Relaxed structures from a DFT study of a free-standing 0.78 nm diameter [110] nanowire of RuSi (Pm-3m); 16 atoms per repeat

They can include metastable forms, forms that only their symmetry keeps from distorting, and reference structures, such as a clean host or a free molecule. Many lattices were held, and may come from another functional.

A wire (8 Ru and 8 Si atoms), relaxed in PBEsol:
16
Lattice="4.1235 0 0 0 17.8 0 0 -8.9 15.4153" pbc="T F F"
Si 2.062 3.328 4.996
Si 0 5.572 4.996
Ru 0 3.475 6.218
Ru 2.062 5.425 6.218
Ru 2.062 1.49 6.336
Ru 0 7.41 6.336
Si 0 1.412 7.708
Si 2.062 3.449 7.708
Si 0 5.451 7.708
Si 2.062 7.488 7.708
Ru 2.062 1.49 9.079
Ru 0 7.41 9.079
Ru 0 3.475 9.197
Ru 2.062 5.425 9.197
Si 2.062 3.328 10.419
Si 0 5.572 10.419

A wire (8 Ru and 8 Si atoms), relaxed in r2SCAN:
16
Lattice="4.1235 0 0 0 17.8 0 0 -8.9 15.4153" pbc="T F F"
Si 2.062 3.309 5
Si 0 5.591 5
Ru 0 3.472 6.217
Ru 2.062 5.428 6.218
Ru 2.062 1.471 6.332
Ru 0 7.429 6.332
Si 0 1.404 7.708
Si 2.062 3.44 7.708
Si 0 5.46 7.708
Si 2.062 7.496 7.708
Ru 2.062 1.471 9.083
Ru 0 7.429 9.083
Ru 0 3.472 9.198
Ru 2.062 5.428 9.198
Si 2.062 3.309 10.415
Si 0 5.591 10.415

A wire (8 Ru and 8 Si atoms, net moment 1.8 μB), relaxed in r2SCAN:
16
Lattice="4.1235 0 0 0 17.8 0 0 -8.9 15.4153" pbc="T F F"
Si 2.062 3.315 5.009
Si 0 5.585 5.009
Ru 0 3.464 6.224
Ru 2.062 5.436 6.224
Ru 2.062 1.467 6.338
Ru 0 7.433 6.338
Si 0 1.378 7.708
Si 2.062 3.442 7.708
Si 0 5.458 7.708
Si 2.062 7.522 7.708
Ru 2.062 1.467 9.077
Ru 0 7.433 9.077
Ru 0 3.464 9.191
Ru 2.062 5.436 9.192
Si 2.062 3.315 10.406
Si 0 5.585 10.407
